Relaxed structures: Pnma Ni2Si(001) on Fm-3m ZrO2(110)

3 cells of Ni2Si(001) on 3 of ZrO2(110), with [1-10] along [1-1-2]; the film is strained by +3.4% and −2.9% in the plane and +0.3% along its normal. The learned potential PET-MAD placed the film on the substrate, for up to three pairs of terminations. DFT then relaxed up to 6 Å on each side of the interface, with the rest of the substrate held and the rest of the film rigid, and the same atoms of each slab alone.

The interface (48 Ni, 66 O, 24 Si and 33 Zr atoms), relaxed in r2SCAN+rVV10:
171
Lattice="3.5926 5.0807 0 -7.1852 5.0807 0 0 0 46.08" pbc="T T F"
O -5.389 3.863 6.606
O -1.797 3.863 6.606
O 1.796 3.863 6.606
O -5.389 6.308 6.607
O -1.796 6.308 6.607
O 1.797 6.308 6.607
Zr -3.592 5.079 6.87
Zr 0.001 5.079 6.87
Zr -3.592 10.16 6.87
Zr -1.795 2.539 8.261
Zr -5.387 7.62 8.261
Zr -1.795 7.62 8.261
O 0.001 1.272 8.443
O -3.591 3.796 8.442
O 0.002 3.796 8.442
O -3.592 6.353 8.443
O 0.001 6.353 8.443
O -3.591 8.877 8.442
O -1.796 1.271 10.237
O -5.389 3.819 10.237
O -1.796 3.819 10.237
O 1.797 3.819 10.237
O -5.388 6.352 10.237
O -1.796 6.352 10.237
Zr 0 0 10.31
Zr -3.593 5.081 10.31
Zr 0 5.081 10.31
O 0 1.27 12.026
Zr -1.796 2.54 12.026
Zr 1.796 2.54 12.026
O -3.593 3.81 12.026
O 0 3.81 12.026
O -3.593 6.351 12.026
O 0 6.351 12.026
Zr -1.796 7.621 12.026
O -3.593 8.891 12.026
Zr 0 0 13.822
O -1.796 1.27 13.822
O -5.389 3.811 13.822
O -1.796 3.811 13.822
O 1.796 3.81 13.822
Zr -3.593 5.081 13.822
Zr 0 5.081 13.822
O -5.389 6.351 13.822
O -1.796 6.351 13.822
O 0 1.27 15.618
Zr -1.796 2.54 15.618
Zr 1.796 2.54 15.618
O -3.593 3.81 15.618
O 0 3.81 15.618
O -3.593 6.351 15.618
O 0 6.351 15.618
Zr -1.796 7.621 15.618
O -3.593 8.891 15.618
Zr 0 0 17.415
O -1.796 1.27 17.415
O -5.389 3.811 17.415
O -1.796 3.811 17.415
O 1.796 3.81 17.415
Zr -3.593 5.081 17.415
Zr 0 5.081 17.415
O -5.389 6.351 17.415
O -1.796 6.351 17.415
O 0 1.27 19.211
Zr -1.796 2.54 19.211
Zr 1.796 2.54 19.211
O -3.593 3.81 19.211
O 0 3.81 19.211
O -3.593 6.351 19.211
O 0 6.351 19.211
Zr -1.796 7.621 19.211
O -3.593 8.891 19.211
O -1.81 3.74 20.977
Zr -7.133 5.062 20.971
Zr -3.61 5.1 21.013
Zr -0.025 5.059 21.01
O -5.377 6.244 20.962
O -1.825 6.264 21.02
O 1.818 6.267 20.963
O -1.734 8.796 21.024
O 1.733 3.723 21.071
O 0.006 1.385 22.695
Zr -1.803 2.472 22.665
O 0.046 6.429 22.674
O -3.635 6.493 22.794
O -3.535 9.007 22.774
Zr 1.795 2.566 22.926
O -0.171 3.893 22.945
Zr -1.778 7.589 22.868
O -3.517 3.872 22.991
O -1.721 6.118 24.303
Zr -0.018 0.083 24.435
O -1.799 1.346 24.489
O -5.433 6.169 24.487
O 1.828 3.797 24.604
Zr -3.569 5.219 24.632
Zr 0.108 5.156 24.588
O -2.016 8.661 24.807
O -1.777 3.963 25.391
Ni -2.297 2.231 26.274
Si -2.371 8.072 26.405
Ni 2.545 3.686 26.543
Si -1.796 4.627 26.998
Ni -3.507 6.22 26.976
Si -0.767 0.838 27.193
Ni -4.086 3.766 27.429
Ni 0.484 5.231 27.387
Ni -5.843 6.79 27.469
Ni -1.439 6.618 28.14
Ni -2.924 9.542 28.146
Ni -0.614 3.013 28.179
Si -2.919 2.174 28.545
Si 1.599 3.676 28.625
Si -4.596 5.451 28.784
Ni -2.453 4.389 29.253
Ni -3.699 7.527 29.269
Ni 2.325 5.866 29.377
Ni -0.054 5.075 29.918
Ni -1.241 8.478 29.94
Ni 1.073 1.708 30.033
Si -1.902 6.357 30.438
Si -0.773 2.964 30.484
Si -3.113 9.688 30.485
Ni -2.877 2.197 30.873
Ni 1.938 3.881 30.887
Ni -4.031 5.593 30.934
Ni -0.674 1.06 31.789
Ni -1.856 4.467 31.763
Ni -3.047 7.83 31.761
Si -4.002 3.699 32.133
Si 0.788 5.392 32.133
Si -5.2 7.086 32.133
Ni 0.146 3.255 32.749
Ni -5.842 4.949 32.749
Ni -1.052 6.642 32.749
Ni -2.251 2.409 33.409
Ni 2.54 4.103 33.409
Ni -3.448 5.797 33.409
Si -0.411 1.159 34.026
Si -1.608 4.546 34.026
Si -2.806 7.933 34.026
Ni -4.246 3.597 34.398
Ni 0.544 5.291 34.398
Ni -5.443 6.985 34.398
Ni -0.409 3.059 35.257
Ni -6.397 4.752 35.257
Ni -1.607 6.446 35.257
Si 1.739 3.812 35.653
Si -4.249 5.505 35.653
Si 0.542 7.199 35.653
Ni -1.203 0.869 36.25
Ni -2.401 4.256 36.25
Ni -3.598 7.643 36.25
Ni 1.204 1.72 36.863
Ni -4.784 3.414 36.863
Ni 0.007 5.107 36.863
Si -0.685 2.958 37.5
Si -1.883 6.345 37.5
Si -3.08 9.732 37.5
Ni -2.772 2.22 37.931
Ni 2.018 3.913 37.931
Ni -3.969 5.607 37.931
Ni -0.662 1.06 38.76
Ni -1.859 4.448 38.76
Ni -3.057 7.835 38.76
Si -4.017 3.686 39.156
Si 0.773 5.379 39.156
Si -5.214 7.073 39.156
Ni 0.185 3.266 39.528
Ni -5.803 4.96 39.528
Ni -1.013 6.653 39.528

The strained slab of Pnma Ni2Si(001) alone (48 Ni and 24 Si atoms), relaxed in r2SCAN+rVV10:
72
Lattice="3.5926 5.0807 0 -7.1852 5.0807 0 0 0 26.88" pbc="T T F"
Ni -2.357 2.393 6.918
Ni 2.551 3.758 7.142
Ni -3.574 6.008 7.194
Si -2.605 7.97 7.332
Si -0.771 0.92 7.438
Si -1.831 4.54 7.404
Ni 0.47 5.191 7.822
Ni -4.204 3.67 7.858
Ni -5.815 6.851 7.859
Ni -0.618 2.984 8.619
Ni -6.497 4.681 8.677
Ni -1.548 6.445 8.657
Si 0.553 7.164 9.031
Si 1.518 3.674 9.105
Si -4.469 5.485 9.14
Ni -3.687 7.583 9.617
Ni -2.496 4.282 9.715
Ni 2.3 5.843 9.752
Ni -0.1 5.034 10.349
Ni -1.297 8.449 10.335
Ni 1.064 1.663 10.4
Si -0.811 2.907 10.909
Si -1.953 6.31 10.918
Si -3.165 9.667 10.944
Ni -2.93 2.149 11.318
Ni 1.89 3.84 11.33
Ni -4.089 5.551 11.343
Ni -0.738 1.02 12.207
Ni -1.926 4.405 12.197
Ni -3.123 7.785 12.182
Si -4.076 3.646 12.566
Si 0.715 5.339 12.566
Si -5.273 7.033 12.566
Ni 0.073 3.202 13.182
Ni -5.915 4.896 13.182
Ni -1.125 6.589 13.182
Ni -2.324 2.357 13.842
Ni 2.466 4.05 13.842
Ni -3.521 5.744 13.842
Si -0.484 1.106 14.459
Si -1.682 4.493 14.459
Si -2.879 7.88 14.459
Ni -4.319 3.545 14.831
Ni 0.471 5.238 14.831
Ni -5.517 6.932 14.831
Ni -0.482 3.006 15.689
Ni -6.47 4.699 15.689
Ni -1.68 6.393 15.689
Si 1.666 3.759 16.085
Si -4.322 5.452 16.085
Si 0.468 7.146 16.085
Ni -2.474 4.203 16.683
Ni 2.316 5.897 16.683
Ni -3.671 7.59 16.683
Ni 1.131 1.667 17.296
Ni -0.067 5.054 17.296
Ni -1.264 8.441 17.296
Si -0.758 2.905 17.933
Si -1.956 6.292 17.933
Si -3.153 9.679 17.933
Ni -2.845 2.167 18.364
Ni 1.945 3.86 18.364
Ni -4.042 5.554 18.364
Ni -0.735 1.008 19.193
Ni -1.932 4.395 19.193
Ni -3.13 7.782 19.193
Si -4.09 3.633 19.588
Si 0.7 5.326 19.588
Si -5.288 7.02 19.588
Ni 0.112 3.213 19.96
Ni -5.876 4.907 19.96
Ni -1.086 6.6 19.96

The interface (48 Ni, 66 O, 24 Si and 33 Zr atoms), relaxed in r2SCAN+rVV10:
171
Lattice="3.5926 5.0807 0 -7.1852 5.0807 0 0 0 46.08" pbc="T T F"
O -5.389 3.863 6.566
O -1.797 3.863 6.566
O 1.796 3.863 6.566
O -5.389 6.308 6.566
O -1.796 6.308 6.566
O 1.797 6.308 6.566
Zr -3.592 5.079 6.829
Zr 0.001 5.079 6.829
Zr -3.592 10.16 6.829
Zr -1.795 2.539 8.22
Zr -5.387 7.62 8.22
Zr -1.795 7.62 8.22
O 0.001 1.272 8.402
O -3.591 3.796 8.401
O 0.002 3.796 8.401
O -3.592 6.353 8.402
O 0.001 6.353 8.402
O -3.591 8.877 8.401
O -1.796 1.271 10.196
O -5.389 3.819 10.196
O -1.796 3.819 10.196
O 1.797 3.819 10.196
O -5.388 6.352 10.196
O -1.796 6.352 10.196
Zr 0 0 10.269
Zr -3.593 5.081 10.269
Zr 0 5.081 10.269
O 0 1.27 11.985
Zr -1.796 2.54 11.985
Zr 1.796 2.54 11.985
O -3.593 3.81 11.985
O 0 3.81 11.985
O -3.593 6.351 11.985
O 0 6.351 11.985
Zr -1.796 7.621 11.985
O -3.593 8.891 11.985
Zr 0 0 13.781
O -1.796 1.27 13.781
O -5.389 3.811 13.781
O -1.796 3.811 13.781
O 1.796 3.81 13.781
Zr -3.593 5.081 13.781
Zr 0 5.081 13.781
O -5.389 6.351 13.781
O -1.796 6.351 13.781
O 0 1.27 15.577
Zr -1.796 2.54 15.577
Zr 1.796 2.54 15.577
O -3.593 3.81 15.577
O 0 3.81 15.577
O -3.593 6.351 15.577
O 0 6.351 15.577
Zr -1.796 7.621 15.577
O -3.593 8.891 15.577
Zr 0 0 17.374
O -1.796 1.27 17.374
O -5.389 3.811 17.374
O -1.796 3.811 17.374
O 1.796 3.81 17.374
Zr -3.593 5.081 17.374
Zr 0 5.081 17.374
O -5.389 6.351 17.374
O -1.796 6.351 17.374
O 0 1.27 19.17
Zr -1.796 2.54 19.17
Zr 1.796 2.54 19.17
O -3.593 3.81 19.17
O 0 3.81 19.17
O -3.593 6.351 19.17
O 0 6.351 19.17
Zr -1.796 7.621 19.17
O -3.593 8.891 19.17
O -1.828 1.373 20.931
O -5.409 3.892 20.939
O 1.844 3.918 20.94
Zr -3.605 5.083 20.947
Zr 0.034 5.088 20.943
O -1.773 6.459 20.947
Zr -0.02 0.037 20.961
O -1.822 3.922 21.03
O -5.388 6.438 21.025
O 0.105 3.696 22.723
O -3.454 6.298 22.749
O -0.026 6.26 22.745
Zr -1.793 7.602 22.718
O -0.166 1.22 22.773
Zr -1.835 2.554 22.846
O -3.747 3.764 22.801
Zr -5.325 7.62 22.846
O -3.514 8.858 22.852
O -1.805 4.009 24.291
O -5.39 6.317 24.345
Zr 0.036 4.972 24.435
Zr -0.089 0.127 24.54
Zr -3.585 5.119 24.466
O 1.853 3.867 24.622
O 1.667 6.426 24.639
O -1.672 6.504 24.731
O -5.406 3.962 24.915
Ni 1.623 3.526 26.533
Si -1.515 6.498 26.46
Si -5.358 4.103 26.605
Ni 1.076 6.526 26.577
Si -0.348 2.385 26.904
Ni -3.376 5.27 27.057
Ni 0.05 0.265 27.403
Ni -0.802 4.543 27.371
Si -5.021 6.641 27.675
Ni -2.927 7.645 27.753
Si -2.79 3.355 27.94
Si 1.451 5.031 28.168
Ni -0.36 6.59 28.615
Ni 0.785 2.987 28.786
Ni -5.035 4.533 28.794
Ni -1.431 1.866 29.269
Ni -2.6 5.5 29.311
Ni -3.99 9.067 29.509
Si 0.541 0.875 29.856
Si -0.958 4.149 29.881
Si -2.099 7.658 29.926
Ni -4.544 6.746 30.112
Ni -3.377 3.312 30.234
Ni 1.124 4.972 30.38
Ni -0.927 6.131 31.145
Ni 0.262 2.697 31.173
Ni -5.638 4.447 31.207
Si -2.36 1.8 31.543
Si -3.533 5.203 31.508
Si 2.369 3.457 31.568
Ni -0.522 0.543 32.142
Ni -1.72 3.93 32.142
Ni -2.917 7.317 32.142
Ni -4.114 3.082 32.799
Ni 0.676 4.776 32.799
Ni -5.312 6.469 32.799
Si 0.032 2.638 33.417
Si -5.956 4.331 33.417
Si -1.165 6.025 33.417
Ni -2.119 1.893 33.79
Ni -3.317 5.28 33.79
Ni -4.515 8.668 33.79
Ni 0.023 0.735 34.644
Ni -1.174 4.122 34.644
Ni -2.372 7.509 34.644
Si -3.322 3.371 35.022
Si 1.468 5.064 35.022
Si -4.519 6.758 35.022
Ni 0.806 2.922 35.638
Ni -5.182 4.616 35.638
Ni -0.391 6.31 35.638
Ni -1.585 2.076 36.295
Ni -2.783 5.463 36.295
Ni -3.98 8.85 36.295
Si 0.28 0.831 36.896
Si -0.917 4.218 36.896
Si -2.115 7.605 36.896
Ni -3.582 3.276 37.236
Ni 1.208 4.97 37.236
Ni -4.78 6.663 37.236
Ni 0.217 2.715 38.159
Ni -5.77 4.409 38.159
Ni -0.98 6.102 38.159
Si -2.453 1.772 38.727
Si 2.337 3.465 38.727
Si -3.651 5.159 38.727
Ni -0.586 0.527 38.962
Ni -1.784 3.914 38.962
Ni -2.981 7.301 38.962
Ni -4.216 3.053 39.509
Ni 0.574 4.746 39.509
Ni -5.414 6.44 39.509

The strained slab of Pnma Ni2Si(001) alone (48 Ni and 24 Si atoms), relaxed in r2SCAN+rVV10:
72
Lattice="3.5926 5.0807 0 -7.1852 5.0807 0 0 0 26.88" pbc="T T F"
Si 0.236 2.72 6.925
Si -5.75 4.414 6.925
Si -0.96 6.108 6.925
Ni -2.137 1.885 7.258
Ni -3.334 5.272 7.258
Ni -4.531 8.659 7.258
Ni 0.03 0.744 8.034
Ni -1.168 4.131 8.034
Ni -2.365 7.519 8.034
Si -3.331 3.368 8.397
Si 1.46 5.062 8.397
Si -4.527 6.756 8.398
Ni 0.862 2.943 9.109
Ni -5.125 4.637 9.109
Ni -0.335 6.33 9.109
Ni -1.517 2.103 9.732
Ni -2.715 5.491 9.732
Ni -3.912 8.877 9.732
Si 0.327 0.85 10.314
Si -0.87 4.238 10.314
Si -2.067 7.625 10.314
Ni -3.507 3.304 10.689
Ni 1.282 4.998 10.689
Ni -4.706 6.691 10.689
Ni 0.292 2.744 11.578
Ni -5.696 4.438 11.578
Ni -0.906 6.131 11.578
Si -2.361 1.805 11.945
Si 2.429 3.499 11.945
Si -3.559 5.192 11.945
Ni -0.513 0.555 12.553
Ni -1.711 3.943 12.553
Ni -2.908 7.33 12.553
Ni -4.105 3.095 13.211
Ni 0.685 4.789 13.211
Ni -5.302 6.482 13.211
Si 0.041 2.65 13.829
Si -5.946 4.344 13.829
Si -1.156 6.038 13.829
Ni -2.11 1.906 14.201
Ni -3.308 5.293 14.201
Ni -4.505 8.681 14.201
Ni 0.033 0.748 15.056
Ni -1.165 4.135 15.056
Ni -2.362 7.522 15.056
Si -3.313 3.384 15.433
Si 1.478 5.077 15.433
Si -4.51 6.771 15.433
Ni 0.815 2.935 16.049
Ni -5.172 4.629 16.049
Ni -0.382 6.322 16.049
Ni -1.576 2.089 16.707
Ni -2.773 5.476 16.707
Ni -3.971 8.863 16.707
Si 0.29 0.844 17.307
Si -0.908 4.231 17.307
Si -2.105 7.618 17.307
Ni -3.573 3.289 17.648
Ni 1.217 4.982 17.648
Ni -4.771 6.676 17.648
Ni 0.227 2.728 18.57
Ni -5.761 4.422 18.57
Ni -0.971 6.115 18.57
Si -2.444 1.785 19.138
Si 2.346 3.478 19.138
Si -3.641 5.172 19.138
Ni -0.577 0.54 19.373
Ni -1.774 3.927 19.373
Ni -2.972 7.314 19.373
Ni -4.207 3.066 19.92
Ni 0.583 4.759 19.92
Ni -5.405 6.453 19.92

The interface (48 Ni, 66 O, 24 Si and 33 Zr atoms), relaxed in r2SCAN+rVV10:
171
Lattice="3.5926 5.0807 0 -7.1852 5.0807 0 0 0 46.08" pbc="T T F"
O -5.389 3.863 6.646
O -1.797 3.863 6.646
O 1.796 3.863 6.646
O -5.389 6.308 6.646
O -1.796 6.308 6.646
O 1.797 6.308 6.646
Zr -3.592 5.079 6.909
Zr 0.001 5.079 6.909
Zr -3.592 10.16 6.909
Zr -1.795 2.539 8.3
Zr -5.387 7.62 8.3
Zr -1.795 7.62 8.3
O 0.001 1.272 8.483
O -3.591 3.796 8.482
O 0.002 3.796 8.482
O -3.592 6.353 8.483
O 0.001 6.353 8.483
O -3.591 8.877 8.482
Zr 0 0 10.35
O -1.796 1.271 10.276
O -5.389 3.819 10.276
O -1.796 3.819 10.276
O 1.797 3.819 10.276
Zr -3.593 5.081 10.35
Zr 0 5.081 10.35
O -5.388 6.352 10.276
O -1.796 6.352 10.276
O 0 1.27 12.065
Zr -1.796 2.54 12.065
Zr 1.796 2.54 12.065
O -3.593 3.81 12.065
O 0 3.81 12.065
O -3.593 6.351 12.065
O 0 6.351 12.065
Zr -1.796 7.621 12.065
O -3.593 8.891 12.065
Zr 0 0 13.861
O -1.796 1.27 13.861
O -5.389 3.811 13.861
O -1.796 3.811 13.861
O 1.796 3.81 13.861
Zr -3.593 5.081 13.861
Zr 0 5.081 13.861
O -5.389 6.351 13.861
O -1.796 6.351 13.861
O 0 1.27 15.658
Zr -1.796 2.54 15.658
Zr 1.796 2.54 15.658
O -3.593 3.81 15.658
O 0 3.81 15.658
O -3.593 6.351 15.658
O 0 6.351 15.658
Zr -1.796 7.621 15.658
O -3.593 8.891 15.658
Zr 0 0 17.454
O -1.796 1.27 17.454
O -5.389 3.811 17.454
O -1.796 3.811 17.454
O 1.796 3.81 17.454
Zr -3.593 5.081 17.454
Zr 0 5.081 17.454
O -5.389 6.351 17.454
O -1.796 6.351 17.454
O 0 1.27 19.25
Zr -1.796 2.54 19.25
Zr 1.796 2.54 19.25
O -3.593 3.81 19.25
O 0 3.81 19.25
O -3.593 6.351 19.25
O 0 6.351 19.25
Zr -1.796 7.621 19.25
O -3.593 8.891 19.25
Zr 0.008 0.013 21.004
O -1.814 3.651 21.009
O 1.736 3.659 21.033
Zr -0.017 5.058 21.003
O -5.357 6.182 21.004
O -1.838 6.198 21.041
Zr -3.568 5.027 21.066
O 1.792 6.206 21.099
O -1.692 8.725 21.15
O -3.674 8.973 22.735
O 0.074 1.371 22.771
O -0.068 3.963 22.797
O -0.085 6.531 22.844
Zr -1.766 2.57 22.923
Zr 1.774 2.569 22.891
Zr -1.894 7.56 22.906
O -3.66 6.464 22.96
O -3.226 4.026 23.071
Zr 3.525 5.074 24.42
O 1.82 6.244 24.445
O -1.831 8.861 24.434
Zr 0.107 5.154 24.512
O 1.749 3.76 24.595
O -5.502 6.271 24.735
Zr -3.851 5.084 24.773
O -1.83 6.189 24.821
O -1.161 3.518 24.994
Si -1.714 6.599 26.53
Ni 1.48 3.68 26.575
Ni -5.846 6.148 26.617
Si -0.932 3.253 26.658
Ni -3.198 2.434 26.751
Si -3.589 9.494 27.079
Ni -3.718 7.294 27.278
Ni -2.878 4.787 27.468
Ni -1.296 1.14 27.554
Ni -5.159 3.66 27.693
Ni -0.271 5.236 27.764
Ni 0.812 2.276 28.509
Si 1.727 4.242 28.736
Si -4.64 5.79 28.674
Si 0.034 7.52 28.858
Ni -1.404 3.234 28.99
Ni -2.132 6.602 29.079
Ni -6.898 4.995 29.193
Ni 1.352 6.054 29.94
Ni -4.274 7.766 29.932
Ni -3.365 4.42 29.973
Si -1.118 5.064 30.304
Si -2.178 8.546 30.314
Si -0.178 1.748 30.424
Ni 0.732 3.804 30.87
Ni -5.295 5.669 30.978
Ni -0.525 7.232 31.057
Ni -1.709 3.056 31.648
Ni 3.089 4.732 31.636
Ni -2.883 6.417 31.642
Si -3.533 4.289 32.23
Si 1.257 5.983 32.23
Si -4.731 7.676 32.23
Ni 0.303 1.851 32.602
Ni -0.894 5.239 32.602
Ni -2.092 8.626 32.602
Ni 1.264 4.093 33.472
Ni -4.724 5.787 33.472
Ni 0.066 7.48 33.472
Si -0.888 3.349 33.845
Si -6.876 5.043 33.845
Si -2.086 6.736 33.845
Ni -1.53 1.212 34.461
Ni -2.727 4.599 34.461
Ni -3.925 7.986 34.461
Ni 0.874 2.06 35.081
Ni -5.114 3.754 35.081
Ni -0.324 5.447 35.081
Si -3.303 2.489 35.76
Si 1.487 4.183 35.76
Si -4.5 5.876 35.76
Ni -1.119 3.262 36.088
Ni -2.316 6.649 36.088
Ni -3.514 10.037 36.088
Ni -3.274 4.405 36.95
Ni 1.517 6.099 36.95
Ni -4.471 7.792 36.95
Si 0.144 1.803 37.297
Si -1.054 5.19 37.297
Si -2.252 8.577 37.297
Ni 0.782 3.935 38.111
Ni -5.206 5.628 38.111
Ni -0.416 7.322 38.111
Ni -1.657 3.073 38.522
Ni 3.133 4.767 38.522
Ni -2.854 6.46 38.522
Si -3.462 4.34 39.251
Si 1.328 6.034 39.251
Si -4.659 7.727 39.251
Ni 0.314 1.863 39.458
Ni -0.884 5.25 39.458
Ni -2.081 8.638 39.458

The strained slab of Pnma Ni2Si(001) alone (48 Ni and 24 Si atoms), relaxed in r2SCAN+rVV10:
72
Lattice="3.5926 5.0807 0 -7.1852 5.0807 0 0 0 25.92" pbc="T T F"
Ni 1.213 4.061 6.527
Ni -4.775 5.755 6.527
Ni 0.015 7.449 6.527
Si -0.976 3.29 6.764
Si -6.963 4.984 6.764
Si -2.173 6.677 6.764
Ni -1.596 1.165 7.432
Ni -2.794 4.552 7.432
Ni -3.991 7.939 7.432
Ni 0.751 1.996 7.881
Ni -0.446 5.383 7.881
Ni -1.644 8.77 7.881
Si -3.351 2.45 8.684
Si 1.439 4.144 8.684
Si -4.548 5.837 8.684
Ni -1.141 3.231 9.058
Ni -2.339 6.618 9.058
Ni -3.536 10.005 9.058
Ni -3.303 4.372 9.889
Ni 1.487 6.065 9.889
Ni -4.5 7.759 9.889
Si 0.053 1.749 10.26
Si -1.145 5.136 10.26
Si -2.342 8.523 10.26
Ni 0.684 3.878 10.885
Ni -5.304 5.572 10.885
Ni -0.513 7.265 10.885
Ni -1.706 3.031 11.562
Ni 3.084 4.724 11.562
Ni -2.904 6.418 11.562
Si -3.535 4.284 12.153
Si 1.255 5.978 12.153
Si -4.733 7.671 12.153
Ni 0.301 1.847 12.526
Ni -0.897 5.234 12.526
Ni -2.094 8.621 12.526
Ni 1.262 4.088 13.396
Ni -4.726 5.782 13.396
Ni 0.064 7.475 13.396
Si -0.89 3.344 13.769
Si -6.878 5.038 13.769
Si -2.088 6.731 13.769
Ni -1.532 1.207 14.385
Ni -2.729 4.594 14.385
Ni -3.927 7.981 14.385
Ni 0.872 2.055 15.005
Ni -5.116 3.749 15.005
Ni -0.326 5.442 15.005
Si -3.305 2.484 15.684
Si 1.485 4.178 15.684
Si -4.503 5.871 15.684
Ni -1.121 3.257 16.012
Ni -2.318 6.644 16.012
Ni -3.516 10.032 16.012
Ni -3.276 4.4 16.874
Ni 1.514 6.094 16.874
Ni -4.473 7.787 16.874
Si 0.142 1.798 17.221
Si -1.056 5.185 17.221
Si -2.254 8.572 17.221
Ni 0.78 3.93 18.034
Ni -5.208 5.623 18.034
Ni -0.418 7.317 18.034
Ni -1.659 3.068 18.445
Ni 3.131 4.762 18.445
Ni -2.857 6.455 18.445
Si -3.464 4.335 19.174
Si 1.326 6.029 19.174
Si -4.661 7.722 19.174
Ni 0.312 1.858 19.381
Ni -0.886 5.245 19.381
Ni -2.083 8.633 19.381
